Relaxed crystal structures

YZn8Co15S32 (R-3m), relaxed in r2SCAN:
{"group": "R-3m", "cell": {"a": 13.67, "c": 16.745}, "sites": [["Y", "3a", 0, 0, 0], ["Co", "9e", 0.5, 0, 0], ["Co", "18h", 0.085, -0.085, 0.1707], ["Co", "18g", 0.2493, 0, 0.5], ["Zn", "6c", 0, 0, 0.3762], ["Zn", "18h", -0.1705, 0.1705, 0.0417], ["S", "6c", 0, 0, 0.2378], ["S", "18h", -0.1669, 0.1669, -0.099], ["S", "18h", -0.084, 0.084, 0.103], ["S", "18h", 0.0931, -0.0931, 0.4217], ["S", "36i", 0.4268, 0.0711, 0.0868]]}

BiZn8Co15S32 (R-3m), relaxed in r2SCAN:
{"group": "R-3m", "cell": {"a": 13.659, "c": 16.837}, "sites": [["Bi", "3a", 0, 0, 0], ["Co", "9e", 0.5, 0, 0], ["Co", "18h", 0.0853, -0.0853, 0.1726], ["Co", "18g", 0.2497, 0, 0.5], ["Zn", "6c", 0, 0, 0.3772], ["Zn", "18h", -0.1698, 0.1698, 0.0403], ["S", "6c", 0, 0, 0.2395], ["S", "18h", -0.1666, 0.1666, -0.0996], ["S", "18h", -0.0843, 0.0843, 0.1063], ["S", "18h", 0.0932, -0.0932, 0.4219], ["S", "36i", 0.4259, 0.0706, 0.086]]}

Zn8Co15ScS32 (R-3m), relaxed in r2SCAN:
{"group": "R-3m", "cell": {"a": 13.644, "c": 16.663}, "sites": [["Sc", "3a", 0, 0, 0], ["Co", "9e", 0.5, 0, 0], ["Co", "18h", 0.0845, -0.0845, 0.1689], ["Co", "18g", 0.2494, 0, 0.5], ["Zn", "6c", 0, 0, 0.3756], ["Zn", "18h", -0.1699, 0.1699, 0.0422], ["S", "6c", 0, 0, 0.2365], ["S", "18h", -0.1671, 0.1671, -0.0984], ["S", "18h", -0.081, 0.081, 0.0972], ["S", "18h", 0.093, -0.093, 0.4216], ["S", "36i", 0.4271, 0.072, 0.0875]]}

LuZn8Co15S32 (R-3m), relaxed in r2SCAN:
{"group": "R-3m", "cell": {"a": 13.661, "c": 16.712}, "sites": [["Lu", "3a", 0, 0, 0], ["Co", "9e", 0.5, 0, 0], ["Co", "18h", 0.0848, -0.0848, 0.17], ["Co", "18g", 0.2494, 0, 0.5], ["Zn", "6c", 0, 0, 0.376], ["Zn", "18h", -0.1704, 0.1704, 0.0419], ["S", "6c", 0, 0, 0.2373], ["S", "18h", -0.167, 0.167, -0.0987], ["S", "18h", -0.0828, 0.0828, 0.1006], ["S", "18h", 0.0931, -0.0931, 0.4216], ["S", "36i", 0.4269, 0.0715, 0.0871]]}

LuZn8Co15S32 (R-3m), relaxed in HSEsol:
{"group": "R-3m", "cell": {"a": 13.524, "c": 16.58}, "sites": [["Lu", "3a", 0, 0, 0], ["Co", "9e", 0.5, 0, 0], ["Co", "18h", 0.0848, -0.0848, 0.1704], ["Co", "18g", 0.2495, 0, 0.5], ["Zn", "6c", 0, 0, 0.3762], ["Zn", "18h", -0.1702, 0.1702, 0.0416], ["S", "6c", 0, 0, 0.2373], ["S", "18h", -0.1668, 0.1668, -0.0993], ["S", "18h", -0.0826, 0.0826, 0.1019], ["S", "18h", 0.0934, -0.0934, 0.4218], ["S", "36i", 0.4268, 0.0711, 0.087]]}

ZnCo2S4 (Fd-3m), relaxed in HSEsol:
{"group": "Fd-3m", "origin": 2, "cell": {"a": 9.489}, "sites": [["Zn", "8a", 0.125, 0.125, 0.125], ["Co", "16d", 0.5, 0.5, 0.5], ["S", "32e", 0.265, 0.265, 0.265]]}

CaZn7Co15GaS32 (R3m), relaxed in r2SCAN:
{"group": "R3m", "cell": {"a": 13.659, "c": 16.781}, "sites": [["Ca", "3a", 0, 0, 0.0006], ["Co", "9b", 0.4998, 0.5002, -0.0007], ["Co", "9b", 0.0855, -0.0855, 0.1721], ["Co", "9b", -0.0853, 0.0853, -0.1718], ["Co", "18c", 0.2497, 0.0009, 0.5], ["Ga", "3a", 0, 0, 0.3762], ["Zn", "3a", 0, 0, -0.375], ["Zn", "9b", -0.1688, 0.1688, 0.0428], ["Zn", "9b", 0.1678, -0.1678, -0.0436], ["S", "3a", 0, 0, 0.2393], ["S", "3a", 0, 0, -0.2382], ["S", "9b", -0.1667, 0.1667, -0.0991], ["S", "9b", 0.1661, -0.1661, 0.099], ["S", "9b", -0.0835, 0.0835, 0.1053], ["S", "9b", 0.083, -0.083, -0.1049], ["S", "9b", 0.0925, -0.0925, 0.4214], ["S", "9b", -0.0933, 0.0933, -0.4212], ["S", "18c", 0.426, 0.0705, 0.0862], ["S", "18c", -0.4255, -0.0701, -0.0868]]}

TlZn8Co15S32 (R-3m), relaxed in r2SCAN:
{"group": "R-3m", "cell": {"a": 13.624, "c": 16.831}, "sites": [["Tl", "3a", 0, 0, 0], ["Co", "9e", 0.5, 0, 0], ["Co", "18h", 0.0846, -0.0846, 0.1725], ["Co", "18g", 0.2501, 0, 0.5], ["Zn", "6c", 0, 0, 0.3775], ["Zn", "18h", -0.1685, 0.1685, 0.0411], ["S", "6c", 0, 0, 0.2398], ["S", "18h", -0.1661, 0.1661, -0.0994], ["S", "18h", -0.0817, 0.0817, 0.1037], ["S", "18h", 0.0933, -0.0933, 0.422], ["S", "36i", 0.4259, 0.0713, 0.0861]]}

PbCuZn7Co15S32 (R3m), relaxed in r2SCAN:
{"group": "R3m", "cell": {"a": 13.602, "c": 16.818}, "sites": [["Pb", "3a", 0, 0, 0], ["Co", "9b", 0.4996, 0.5004, 0.0005], ["Co", "9b", 0.0839, -0.0839, 0.1725], ["Co", "9b", -0.0845, 0.0845, -0.172], ["Co", "18c", 0.2493, -0.0004, 0.4996], ["Cu", "3a", 0, 0, 0.3777], ["Zn", "3a", 0, 0, -0.3792], ["Zn", "9b", -0.1696, 0.1696, 0.0401], ["Zn", "9b", 0.1707, -0.1707, -0.0391], ["S", "3a", 0, 0, 0.2425], ["S", "3a", 0, 0, -0.2403], ["S", "9b", -0.1665, 0.1665, -0.0997], ["S", "9b", 0.1665, -0.1665, 0.0994], ["S", "9b", -0.0816, 0.0816, 0.1041], ["S", "9b", 0.0821, -0.0821, -0.1034], ["S", "9b", 0.0917, -0.0917, 0.4214], ["S", "9b", -0.0932, 0.0932, -0.4222], ["S", "18c", 0.4258, 0.0707, 0.0863], ["S", "18c", -0.4263, -0.0717, -0.0859]]}

TlZn8Co15S32 (C2/m), no spin, relaxed in r2SCAN:
{"group": "C2/m", "cell": {"a": 13.703, "b": 13.625, "c": 11.798, "beta": 125.03}, "sites": [["Tl", "2a", 0, 0, 0], ["Co", "2b", 0, 0.5, 0], ["Co", "4h", 0, 0.2482, 0.5], ["Co", "4i", 0.2586, 0, 0.0035], ["Co", "4f", 0.25, 0.25, 0.5], ["Co", "8j", 0.2588, 0.127, 0.2573], ["Co", "8j", 0.75, 0.1249, 0.2497], ["Zn", "4i", 0.5659, 0, 0.3772], ["Zn", "4i", 0.0621, 0, 0.3786], ["Zn", "8j", 0.0616, 0.2528, 0.8725], ["S", "4i", 0.3595, 0, 0.2398], ["S", "4i", 0.8513, 0, 0.2329], ["S", "8j", 0.8509, 0.2492, 0.7345], ["S", "4i", 0.1559, 0, 0.2673], ["S", "4i", 0.633, 0, 0.2354], ["S", "8j", 0.6292, 0.2518, 0.7316], ["S", "8j", 0.1557, 0.1225, 0.0223], ["S", "8j", 0.6292, 0.1097, 0.0147], ["S", "8j", 0.6326, 0.3603, 0.5158], ["S", "8j", 0.1295, 0.358, 0.5115]]}

CuZn7Co15ThS32 (R3m), relaxed in r2SCAN:
{"group": "R3m", "cell": {"a": 13.663, "c": 16.771}, "sites": [["Th", "3a", 0, 0, 0.0002], ["Co", "9b", 0.4996, 0.5004, 0.0005], ["Co", "9b", 0.0846, -0.0846, 0.1717], ["Co", "9b", -0.0852, 0.0852, -0.1712], ["Co", "18c", 0.2486, -0.0004, 0.4996], ["Cu", "3a", 0, 0, 0.3768], ["Zn", "3a", 0, 0, -0.3783], ["Zn", "9b", -0.1723, 0.1723, 0.0406], ["Zn", "9b", 0.1734, -0.1734, -0.0397], ["S", "3a", 0, 0, 0.2411], ["S", "3a", 0, 0, -0.239], ["S", "9b", -0.1673, 0.1673, -0.0995], ["S", "9b", 0.1672, -0.1672, 0.0992], ["S", "9b", -0.0861, 0.0861, 0.1064], ["S", "9b", 0.0865, -0.0865, -0.1057], ["S", "9b", 0.0915, -0.0915, 0.4212], ["S", "9b", -0.093, 0.093, -0.422], ["S", "18c", 0.4268, 0.0701, 0.0866], ["S", "18c", -0.4273, -0.0712, -0.0862]]}

CeCuZn7Co15S32 (R3m), relaxed in r2SCAN:
{"group": "R3m", "cell": {"a": 13.651, "c": 16.722}, "sites": [["Ce", "3a", 0, 0, 0], ["Co", "9b", 0.4996, 0.5004, 0.0004], ["Co", "9b", 0.0843, -0.0843, 0.1705], ["Co", "9b", -0.0848, 0.0848, -0.1702], ["Co", "18c", 0.2486, -0.0004, 0.4996], ["Cu", "3a", 0, 0, 0.3764], ["Zn", "3a", 0, 0, -0.3781], ["Zn", "9b", -0.1719, 0.1719, 0.0409], ["Zn", "9b", 0.173, -0.173, -0.0402], ["S", "3a", 0, 0, 0.2404], ["S", "3a", 0, 0, -0.2383], ["S", "9b", -0.1673, 0.1673, -0.0992], ["S", "9b", 0.1673, -0.1673, 0.0988], ["S", "9b", -0.0848, 0.0848, 0.1041], ["S", "9b", 0.0853, -0.0853, -0.1037], ["S", "9b", 0.0915, -0.0915, 0.421], ["S", "9b", -0.093, 0.093, -0.422], ["S", "18c", 0.4269, 0.0705, 0.0869], ["S", "18c", -0.4275, -0.0716, -0.0868]]}

CeCuZn7Co15S32 (Cm), no spin, relaxed in r2SCAN:
{"group": "Cm", "cell": {"a": 13.654, "b": 13.643, "c": 9.658, "beta": 89.96}, "sites": [["Ce", "2a", -0.004, 0, 0.012], ["Co", "2a", 0.4996, 0, 0.0001], ["Co", "4b", 0.2508, 0.2507, 0.5001], ["Co", "2a", 0.2546, 0, 0.0006], ["Co", "2a", -0.2559, 0, 0.0005], ["Co", "4b", 0.1278, 0.1266, 0.2557], ["Co", "4b", -0.1274, 0.1268, -0.2559], ["Co", "4b", 0.4995, 0.2501, 0.5001], ["Co", "4b", 0.6251, 0.1242, 0.2505], ["Co", "4b", 0.3754, 0.1248, 0.7492], ["Zn", "2a", 0.3768, 0, 0.3772], ["Zn", "2a", -0.3751, 0, -0.378], ["Cu", "2a", -0.1323, 0, 0.3826], ["Zn", "2a", 0.1285, 0, -0.3838], ["Zn", "4b", 0.127, 0.2575, -0.1311], ["Zn", "4b", -0.1266, 0.2567, 0.1324], ["S", "2a", 0.2379, 0, 0.2383], ["S", "2a", -0.2376, 0, -0.2388], ["S", "2a", -0.2642, 0, 0.2368], ["S", "2a", 0.2656, 0, -0.2353], ["S", "4b", -0.0154, 0.2501, -0.2664], ["S", "4b", 0.0153, 0.25, 0.2663], ["S", "2a", 0.0186, 0, 0.2818], ["S", "2a", -0.0179, 0, -0.2656], ["S", "4b", 0.1447, 0.1266, 0.0189], ["S", "4b", -0.1483, 0.1283, -0.0192], ["S", "2a", 0.5152, 0, 0.2358], ["S", "2a", -0.5145, 0, -0.2359], ["S", "4b", 0.3753, 0.1404, 0.5147], ["S", "4b", -0.3749, 0.1394, -0.515], ["S", "4b", 0.1222, 0.3915, 0.0162], ["S", "4b", -0.1229, 0.3911, -0.0155], ["S", "4b", 0.2652, 0.2497, -0.2699], ["S", "4b", -0.2646, 0.2488, 0.2691], ["S", "4b", -0.1263, 0.1393, 0.5117], ["S", "4b", 0.1268, 0.1423, -0.5134]]}

CeS2 (P21/c), relaxed in r2SCAN:
{"group": "P2_1/c", "cell": {"a": 8.152, "b": 4.083, "c": 8.122, "beta": 89.86}, "sites": [["Ce", "4e", 0.2771, 0.2121, 0.3717], ["S", "4e", 0.6344, 0.2395, 0.3742], ["S", "4e", -0.0029, 0.1525, 0.1063]]}

LiCeZn7Co15S32 (R3m), relaxed in r2SCAN:
{"group": "R3m", "cell": {"a": 13.682, "c": 16.742}, "sites": [["Ce", "3a", 0, 0, -0.0004], ["Co", "9b", 0.5004, 0.4996, 0.0005], ["Co", "9b", 0.0843, -0.0843, 0.1692], ["Co", "9b", -0.0845, 0.0845, -0.1701], ["Co", "18c", 0.2494, -0.0011, 0.4998], ["Li", "3a", 0, 0, 0.3769], ["Zn", "3a", 0, 0, -0.3783], ["Zn", "9b", -0.172, 0.172, 0.0408], ["Zn", "9b", 0.1731, -0.1731, -0.0405], ["S", "3a", 0, 0, 0.2363], ["S", "3a", 0, 0, -0.2384], ["S", "9b", -0.1668, 0.1668, -0.099], ["S", "9b", 0.1675, -0.1675, 0.0986], ["S", "9b", -0.085, 0.085, 0.1032], ["S", "9b", 0.0852, -0.0852, -0.1037], ["S", "9b", 0.0943, -0.0943, 0.4219], ["S", "9b", -0.0928, 0.0928, -0.4227], ["S", "18c", 0.4276, 0.0719, 0.0869], ["S", "18c", -0.428, -0.0719, -0.0868]]}

LuZn8Co15S32 (R3m), relaxed in r2SCAN:
{"group": "R3m", "cell": {"a": 13.685, "c": 16.738}, "sites": [["Zn", "3a", 0, 0, 0], ["Co", "9b", 0.5018, 0.4982, 0.0002], ["Co", "9b", 0.0847, -0.0847, 0.1674], ["Co", "9b", -0.0836, 0.0836, -0.1687], ["Co", "18c", 0.2521, -0.0007, 0.5012], ["Lu", "3a", 0, 0, 0.3767], ["Zn", "3a", 0, 0, -0.3743], ["Zn", "9b", -0.1672, 0.1672, 0.0437], ["Zn", "9b", 0.1665, -0.1665, -0.0441], ["S", "3a", 0, 0, 0.229], ["S", "3a", 0, 0, -0.236], ["S", "9b", -0.1653, 0.1653, -0.097], ["S", "9b", 0.1669, -0.1669, 0.0983], ["S", "9b", -0.078, 0.078, 0.0938], ["S", "9b", 0.0774, -0.0774, -0.0947], ["S", "9b", 0.099, -0.099, 0.4244], ["S", "9b", -0.093, 0.093, -0.4222], ["S", "18c", 0.4277, 0.0753, 0.0881], ["S", "18c", -0.4272, -0.0728, -0.087]]}
